Relaxed structures from a DFT study of Ti(N(CH3)2)2Cl adsorbed on Si-terminated C49-TiSi2(021) (axes a < c < b)

They can include metastable forms and reference structures, such as a clean host or a free molecule. Learned potentials proposed many of the starting structures, and made any amorphous part.

A slab (C4ClH12N2Si60Ti31), relaxed in rev-vdW-DF2 with the first 50 atoms held:
110
Lattice="11.7086 0 0 -1.6479 11.592 0 0 0 25" pbc="T T F"
Si 1.822 2.099 6
Si 10.859 4.418 6
Si 8.188 6.736 6
Si 5.517 9.055 6
Si 2.845 11.373 6
Si 8.806 2.053 6.371
Si 6.135 4.371 6.371
Si 3.464 6.689 6.371
Si 0.793 9.008 6.371
Si 9.83 11.326 6.371
Ti 7.108 0.096 7.026
Ti 4.437 2.414 7.026
Ti 1.766 4.732 7.026
Ti -0.906 7.051 7.026
Ti 8.132 9.369 7.026
Ti 11.299 2.226 7.299
Ti 8.627 4.544 7.299
Ti 5.956 6.863 7.299
Ti 3.285 9.181 7.299
Ti 0.614 11.499 7.299
Si 9.6 0.269 7.954
Si 6.929 2.587 7.954
Si 4.258 4.906 7.954
Si 1.586 7.224 7.954
Si -1.085 9.543 7.954
Si 4.876 0.222 8.325
Si 2.205 2.541 8.325
Si -0.466 4.859 8.325
Si 8.571 7.177 8.325
Si 5.9 9.496 8.325
Si 0.732 0.844 9.162
Si 9.77 3.162 9.162
Si 7.098 5.481 9.162
Si 4.427 7.799 9.162
Si 1.756 10.117 9.162
Si 7.717 0.797 9.533
Si 5.045 3.115 9.533
Si 2.374 5.434 9.533
Si -0.297 7.752 9.533
Si 8.74 10.07 9.533
Ti 3.347 1.158 10.188
Ti 0.676 3.477 10.188
Ti 9.713 5.795 10.188
Ti 7.042 8.114 10.188
Ti 4.371 10.432 10.188
Ti 10.209 0.97 10.46
Ti 7.538 3.289 10.46
Ti 4.866 5.607 10.46
Ti 2.195 7.926 10.46
Ti -0.476 10.244 10.46
Si 5.85 1.338 11.114
Si 3.159 3.654 11.147
Si 0.499 5.975 11.135
Si 9.535 8.29 11.136
Si 6.869 10.607 11.132
Si 1.127 1.297 11.492
Si 10.18 3.644 11.516
Si 7.51 5.957 11.528
Si 4.846 8.277 11.522
Si 2.158 10.578 11.499
Si 8.723 1.938 12.299
Si 6.038 4.26 12.3
Si 3.366 6.597 12.305
Si 0.696 8.896 12.332
Si 9.733 11.207 12.32
Si 3.982 1.85 12.823
Si 10.278 6.461 12.804
Si 7.616 8.772 12.81
Si 4.964 11.103 12.823
Si 1.247 4.177 12.87
Ti 11.251 2.173 13.332
Ti 3.241 9.146 13.35
Ti 0.594 11.456 13.336
Ti 8.559 4.482 13.356
Ti 5.912 6.798 13.365
Ti 6.504 2.059 13.527
Ti 3.808 4.413 13.536
Ti 1.114 6.692 13.603
Ti 10.153 9 13.61
Ti 7.486 11.321 13.599
Si 2.096 2.383 14.338
Si 4.79 0.127 14.368
Si -0.594 4.774 14.364
Si 8.482 7.077 14.374
Si 5.819 9.398 14.361
Si 8.899 2.136 14.61
Si 3.547 6.801 14.613
Si 9.919 11.423 14.627
Si 0.875 9.107 14.651
Si 6.111 4.351 14.771
Ti 4.572 2.397 15.752
N 2.391 2.417 16.164
H 2.319 4.546 16.251
H 2.222 0.328 16.547
N 5.952 4.037 16.581
H 7.658 2.794 16.828
C 2.005 3.675 16.844
H 4.332 5.387 16.841
H 0.76 1.294 16.941
C 1.866 1.282 16.956
H 0.907 3.724 16.958
C 7.161 3.635 17.327
H 7.865 4.483 17.391
C 5.209 5.02 17.39
H 5.852 5.888 17.624
Cl 4.945 1.383 17.776
H 2.469 3.713 17.843
H 2.219 1.369 17.992
H 6.878 3.311 18.339
H 4.886 4.554 18.334

A slab (C4ClH12N2Si60Ti31), relaxed in rev-vdW-DF2 with the first 50 atoms held:
110
Lattice="11.7086 0 0 -1.6479 11.592 0 0 0 25" pbc="T T F"
Si 1.822 2.099 6
Si 10.859 4.418 6
Si 8.188 6.736 6
Si 5.517 9.055 6
Si 2.845 11.373 6
Si 8.806 2.053 6.371
Si 6.135 4.371 6.371
Si 3.464 6.689 6.371
Si 0.793 9.008 6.371
Si 9.83 11.326 6.371
Ti 7.108 0.096 7.026
Ti 4.437 2.414 7.026
Ti 1.766 4.732 7.026
Ti -0.906 7.051 7.026
Ti 8.132 9.369 7.026
Ti 11.299 2.226 7.299
Ti 8.627 4.544 7.299
Ti 5.956 6.863 7.299
Ti 3.285 9.181 7.299
Ti 0.614 11.499 7.299
Si 9.6 0.269 7.954
Si 6.929 2.587 7.954
Si 4.258 4.906 7.954
Si 1.586 7.224 7.954
Si -1.085 9.543 7.954
Si 4.876 0.222 8.325
Si 2.205 2.541 8.325
Si -0.466 4.859 8.325
Si 8.571 7.177 8.325
Si 5.9 9.496 8.325
Si 0.732 0.844 9.162
Si 9.77 3.162 9.162
Si 7.098 5.481 9.162
Si 4.427 7.799 9.162
Si 1.756 10.117 9.162
Si 7.717 0.797 9.533
Si 5.045 3.115 9.533
Si 2.374 5.434 9.533
Si -0.297 7.752 9.533
Si 8.74 10.07 9.533
Ti 3.347 1.158 10.188
Ti 0.676 3.477 10.188
Ti 9.713 5.795 10.188
Ti 7.042 8.114 10.188
Ti 4.371 10.432 10.188
Ti 10.209 0.97 10.46
Ti 7.538 3.289 10.46
Ti 4.866 5.607 10.46
Ti 2.195 7.926 10.46
Ti -0.476 10.244 10.46
Si 5.846 1.347 11.132
Si 3.161 3.658 11.139
Si 0.505 5.97 11.137
Si 6.877 10.612 11.143
Si 9.53 8.293 11.154
Si 1.152 1.317 11.511
Si 10.188 3.609 11.485
Si 7.466 5.936 11.487
Si 4.832 8.276 11.506
Si 2.175 10.602 11.511
Si 8.709 1.928 12.307
Si 3.352 6.577 12.321
Si 0.711 8.898 12.317
Si 9.73 11.215 12.318
Si 6.038 4.264 12.378
Si 3.93 1.833 12.81
Si 1.23 4.134 12.832
Si 10.321 6.465 12.806
Si 4.947 11.123 12.788
Si 7.611 8.796 12.912
Ti 8.6 4.463 13.249
Ti 11.255 2.157 13.303
Ti 5.875 6.824 13.322
Ti 3.245 9.135 13.33
Ti 0.579 11.449 13.334
Ti 6.5 2.053 13.6
Ti 3.779 4.364 13.595
Ti 1.107 6.67 13.62
Ti 10.19 9.024 13.567
Ti 7.472 11.374 13.627
Si 8.411 6.88 14.281
Si 4.82 0.156 14.361
Si 2.119 2.443 14.354
Si -0.659 4.714 14.356
Si 5.757 9.473 14.358
Si 3.54 6.783 14.641
Si 0.897 9.103 14.628
Si 9.92 11.423 14.632
Si 8.923 2.213 14.741
Si 6.126 4.497 14.776
Ti 8.268 4.661 16.04
N 8.578 6.858 16.137
H 10.704 6.695 16.252
H 6.527 7.336 16.484
N 9.021 2.665 16.558
H 7.658 8.721 16.611
H 11.067 3.255 16.652
H 10.05 8.292 16.729
C 9.876 7.2 16.765
C 7.522 7.646 16.824
H 7.085 1.826 16.896
C 10.337 2.669 17.227
H 8.454 0.75 17.301
H 10.723 1.638 17.327
C 8.094 1.795 17.329
H 9.852 6.885 17.822
H 7.591 7.471 17.907
H 10.232 3.109 18.233
Cl 7.405 4.79 18.161
H 8.044 2.145 18.369

A slab (C4ClH12N2Si60Ti31), relaxed in rev-vdW-DF2 with the first 50 atoms held:
110
Lattice="11.7086 0 0 -1.6479 11.592 0 0 0 25" pbc="T T F"
Si 1.822 2.099 6
Si 10.859 4.418 6
Si 8.188 6.736 6
Si 5.517 9.055 6
Si 2.845 11.373 6
Si 8.806 2.053 6.371
Si 6.135 4.371 6.371
Si 3.464 6.689 6.371
Si 0.793 9.008 6.371
Si 9.83 11.326 6.371
Ti 7.108 0.096 7.026
Ti 4.437 2.414 7.026
Ti 1.766 4.732 7.026
Ti -0.906 7.051 7.026
Ti 8.132 9.369 7.026
Ti 11.299 2.226 7.299
Ti 8.627 4.544 7.299
Ti 5.956 6.863 7.299
Ti 3.285 9.181 7.299
Ti 0.614 11.499 7.299
Si 9.6 0.269 7.954
Si 6.929 2.587 7.954
Si 4.258 4.906 7.954
Si 1.586 7.224 7.954
Si -1.085 9.543 7.954
Si 4.876 0.222 8.325
Si 2.205 2.541 8.325
Si -0.466 4.859 8.325
Si 8.571 7.177 8.325
Si 5.9 9.496 8.325
Si 0.732 0.844 9.162
Si 9.77 3.162 9.162
Si 7.098 5.481 9.162
Si 4.427 7.799 9.162
Si 1.756 10.117 9.162
Si 7.717 0.797 9.533
Si 5.045 3.115 9.533
Si 2.374 5.434 9.533
Si -0.297 7.752 9.533
Si 8.74 10.07 9.533
Ti 3.347 1.158 10.188
Ti 0.676 3.477 10.188
Ti 9.713 5.795 10.188
Ti 7.042 8.114 10.188
Ti 4.371 10.432 10.188
Ti 10.209 0.97 10.46
Ti 7.538 3.289 10.46
Ti 4.866 5.607 10.46
Ti 2.195 7.926 10.46
Ti -0.476 10.244 10.46
Si 5.843 1.333 11.143
Si 3.17 3.658 11.137
Si 0.497 5.971 11.125
Si 9.531 8.3 11.147
Si 6.87 10.61 11.156
Si 1.142 1.311 11.513
Si 10.191 3.641 11.508
Si 7.518 5.937 11.49
Si 4.805 8.224 11.473
Si 2.122 10.596 11.491
Si 8.717 1.945 12.313
Si 6.032 4.232 12.308
Si 0.67 8.891 12.313
Si 9.727 11.204 12.321
Si 3.351 6.56 12.353
Si 3.91 1.839 12.819
Si 1.256 4.144 12.809
Si 10.297 6.463 12.802
Si 4.97 11.087 12.843
Si 7.623 8.772 12.889
Ti 11.259 2.178 13.334
Ti 8.583 4.493 13.314
Ti 5.929 6.739 13.277
Ti 3.161 9.123 13.254
Ti 0.551 11.438 13.343
Ti 6.477 2.045 13.586
Ti 3.789 4.382 13.63
Ti 1.105 6.694 13.565
Ti 10.189 8.995 13.631
Ti 7.495 11.349 13.601
Si 4.751 0.121 14.327
Si 5.534 9.083 14.258
Si 2.113 2.455 14.363
Si -0.537 4.776 14.355
Si 8.516 7.042 14.368
Si 8.898 2.2 14.618
Si 6.226 4.453 14.621
Si 9.928 11.42 14.632
Si 3.583 6.914 14.673
Si 0.914 9.031 14.764
H 6.082 11.491 15.799
Ti 3.332 9.87 15.99
N 5.524 9.453 16.068
H 7.452 10.361 16.185
C 6.389 10.611 16.388
N 1.364 9.243 16.592
H 5.267 7.45 16.755
H 0.668 11.252 16.752
H 1.833 7.184 16.872
H 6.924 8.088 16.925
C 5.853 8.347 16.998
H -0.504 10.002 17.269
C 0.563 10.289 17.27
C 1.308 7.998 17.389
H 6.291 10.887 17.449
H 0.26 7.687 17.542
H 5.621 8.669 18.025
Cl 3.61 10.982 17.979
H 0.916 10.408 18.304
H 1.779 8.172 18.371

A slab (C4ClH12N2Si60Ti31), relaxed in rev-vdW-DF2 with the first 50 atoms held:
110
Lattice="11.7086 0 0 -1.6479 11.592 0 0 0 25" pbc="T T F"
Si 1.822 2.099 6
Si 10.859 4.418 6
Si 8.188 6.736 6
Si 5.517 9.055 6
Si 2.845 11.373 6
Si 8.806 2.053 6.371
Si 6.135 4.371 6.371
Si 3.464 6.689 6.371
Si 0.793 9.008 6.371
Si 9.83 11.326 6.371
Ti 7.108 0.096 7.026
Ti 4.437 2.414 7.026
Ti 1.766 4.732 7.026
Ti -0.906 7.051 7.026
Ti 8.132 9.369 7.026
Ti 11.299 2.226 7.299
Ti 8.627 4.544 7.299
Ti 5.956 6.863 7.299
Ti 3.285 9.181 7.299
Ti 0.614 11.499 7.299
Si 9.6 0.269 7.954
Si 6.929 2.587 7.954
Si 4.258 4.906 7.954
Si 1.586 7.224 7.954
Si -1.085 9.543 7.954
Si 4.876 0.222 8.325
Si 2.205 2.541 8.325
Si -0.466 4.859 8.325
Si 8.571 7.177 8.325
Si 5.9 9.496 8.325
Si 0.732 0.844 9.162
Si 9.77 3.162 9.162
Si 7.098 5.481 9.162
Si 4.427 7.799 9.162
Si 1.756 10.117 9.162
Si 7.717 0.797 9.533
Si 5.045 3.115 9.533
Si 2.374 5.434 9.533
Si -0.297 7.752 9.533
Si 8.74 10.07 9.533
Ti 3.347 1.158 10.188
Ti 0.676 3.477 10.188
Ti 9.713 5.795 10.188
Ti 7.042 8.114 10.188
Ti 4.371 10.432 10.188
Ti 10.209 0.97 10.46
Ti 7.538 3.289 10.46
Ti 4.866 5.607 10.46
Ti 2.195 7.926 10.46
Ti -0.476 10.244 10.46
Si 5.837 1.325 11.141
Si 3.161 3.647 11.142
Si 0.497 5.98 11.127
Si 9.538 8.292 11.126
Si 6.874 10.607 11.127
Si 1.125 1.297 11.487
Si 10.177 3.651 11.506
Si 7.519 5.965 11.527
Si 4.854 8.271 11.506
Si 2.149 10.57 11.487
Si 8.727 1.945 12.302
Si 6.049 4.271 12.321
Si 3.369 6.595 12.303
Si 0.693 8.896 12.321
Si 9.734 11.212 12.321
Si 3.974 1.881 12.841
Si 1.248 4.191 12.836
Si 10.284 6.478 12.789
Si 7.637 8.774 12.789
Si 4.997 11.099 12.836
Ti 11.249 2.185 13.305
Ti 3.252 9.126 13.305
Ti 0.59 11.472 13.344
Ti 8.577 4.495 13.366
Ti 5.915 6.806 13.367
Ti 6.515 2.054 13.527
Ti 3.788 4.42 13.528
Ti 1.119 6.702 13.593
Ti 10.165 9.014 13.596
Ti 7.501 11.325 13.592
Si 1.982 2.396 14.345
Si -0.592 4.793 14.341
Si 5.852 9.362 14.34
Si 3.117 11.573 14.344
Si 8.504 7.1 14.37
Si 8.924 2.163 14.612
Si 3.556 6.819 14.613
Si 0.897 9.118 14.634
Si 9.925 11.445 14.633
Si 6.148 4.385 14.692
Ti 4.378 2.346 15.615
H 6.986 0.926 16.129
H 2.575 4.723 16.14
N 4.952 0.275 16.161
N 2.247 2.613 16.163
H 1.611 0.64 16.642
C 6.325 0.27 16.715
C 2.035 3.966 16.726
H 0.96 4.223 16.699
H 5.099 10.842 16.677
H 1.457 10.933 16.654
C 1.603 1.647 17.074
C 2.456 11.081 17.078
H 0.551 1.938 17.242
H 2.908 10.087 17.242
Cl 5.045 3.116 17.658
H 6.301 0.632 17.752
H 2.404 3.991 17.761
H 4.025 0.009 18.045
H 2.13 1.643 18.041

A slab (C4ClH12N2Si60Ti31), relaxed in rev-vdW-DF2 with the first 50 atoms held:
110
Lattice="11.7086 0 0 -1.6479 11.592 0 0 0 25" pbc="T T F"
Si 1.822 2.099 6
Si 10.859 4.418 6
Si 8.188 6.736 6
Si 5.517 9.055 6
Si 2.845 11.373 6
Si 8.806 2.053 6.371
Si 6.135 4.371 6.371
Si 3.464 6.689 6.371
Si 0.793 9.008 6.371
Si 9.83 11.326 6.371
Ti 7.108 0.096 7.026
Ti 4.437 2.414 7.026
Ti 1.766 4.732 7.026
Ti -0.906 7.051 7.026
Ti 8.132 9.369 7.026
Ti 11.299 2.226 7.299
Ti 8.627 4.544 7.299
Ti 5.956 6.863 7.299
Ti 3.285 9.181 7.299
Ti 0.614 11.499 7.299
Si 9.6 0.269 7.954
Si 6.929 2.587 7.954
Si 4.258 4.906 7.954
Si 1.586 7.224 7.954
Si -1.085 9.543 7.954
Si 4.876 0.222 8.325
Si 2.205 2.541 8.325
Si -0.466 4.859 8.325
Si 8.571 7.177 8.325
Si 5.9 9.496 8.325
Si 0.732 0.844 9.162
Si 9.77 3.162 9.162
Si 7.098 5.481 9.162
Si 4.427 7.799 9.162
Si 1.756 10.117 9.162
Si 7.717 0.797 9.533
Si 5.045 3.115 9.533
Si 2.374 5.434 9.533
Si -0.297 7.752 9.533
Si 8.74 10.07 9.533
Ti 3.347 1.158 10.188
Ti 0.676 3.477 10.188
Ti 9.713 5.795 10.188
Ti 7.042 8.114 10.188
Ti 4.371 10.432 10.188
Ti 10.209 0.97 10.46
Ti 7.538 3.289 10.46
Ti 4.866 5.607 10.46
Ti 2.195 7.926 10.46
Ti -0.476 10.244 10.46
Si 5.84 1.34 11.142
Si 3.174 3.65 11.14
Si 0.496 5.974 11.14
Si 9.542 8.289 11.142
Si 6.872 10.616 11.142
Si 1.138 1.306 11.515
Si 10.17 3.629 11.515
Si 7.507 5.961 11.512
Si 4.841 8.276 11.514
Si 2.174 10.59 11.512
Si 8.703 1.935 12.318
Si 6.029 4.261 12.321
Si 3.367 6.578 12.327
Si 0.699 8.887 12.321
Si 9.729 11.207 12.319
Si 3.903 1.82 12.836
Si 1.244 4.132 12.769
Si 10.29 6.439 12.836
Si 7.624 8.786 12.825
Si 4.954 11.103 12.825
Ti 8.564 4.501 13.312
Ti 5.904 6.81 13.335
Ti 3.24 9.123 13.335
Ti 0.58 11.431 13.312
Ti 11.228 2.145 13.37
Ti 6.487 2.048 13.607
Ti 3.771 4.357 13.619
Ti 1.112 6.665 13.619
Ti 10.152 9.03 13.607
Ti 7.508 11.348 13.617
Si 4.798 0.133 14.362
Si 2.043 2.459 14.371
Si -0.524 4.688 14.372
Si 8.493 7.088 14.362
Si 5.84 9.427 14.374
Si 6.205 4.468 14.633
Si 3.542 6.779 14.641
Si 0.879 9.091 14.633
Si 8.835 2.171 14.764
Si 9.944 11.372 14.765
Ti 11.206 2.121 16.09
H 2.202 0.763 16.548
N 0.153 0.168 16.615
N 9.178 2.49 16.613
H 9.477 4.604 16.552
H 8.463 0.523 17.014
H 8.373 10.762 17.017
C 1.539 0.117 17.136
C 8.932 3.854 17.139
H 7.852 4.084 17.088
H 0.271 10.673 17.082
C 8.459 1.52 17.471
C 9.358 10.91 17.476
H 7.406 1.833 17.578
H 9.825 9.917 17.59
Cl 0.455 3.223 17.833
H 1.549 0.46 18.182
H 9.273 3.909 18.184
H 8.922 1.48 18.471
H 9.247 11.368 18.472
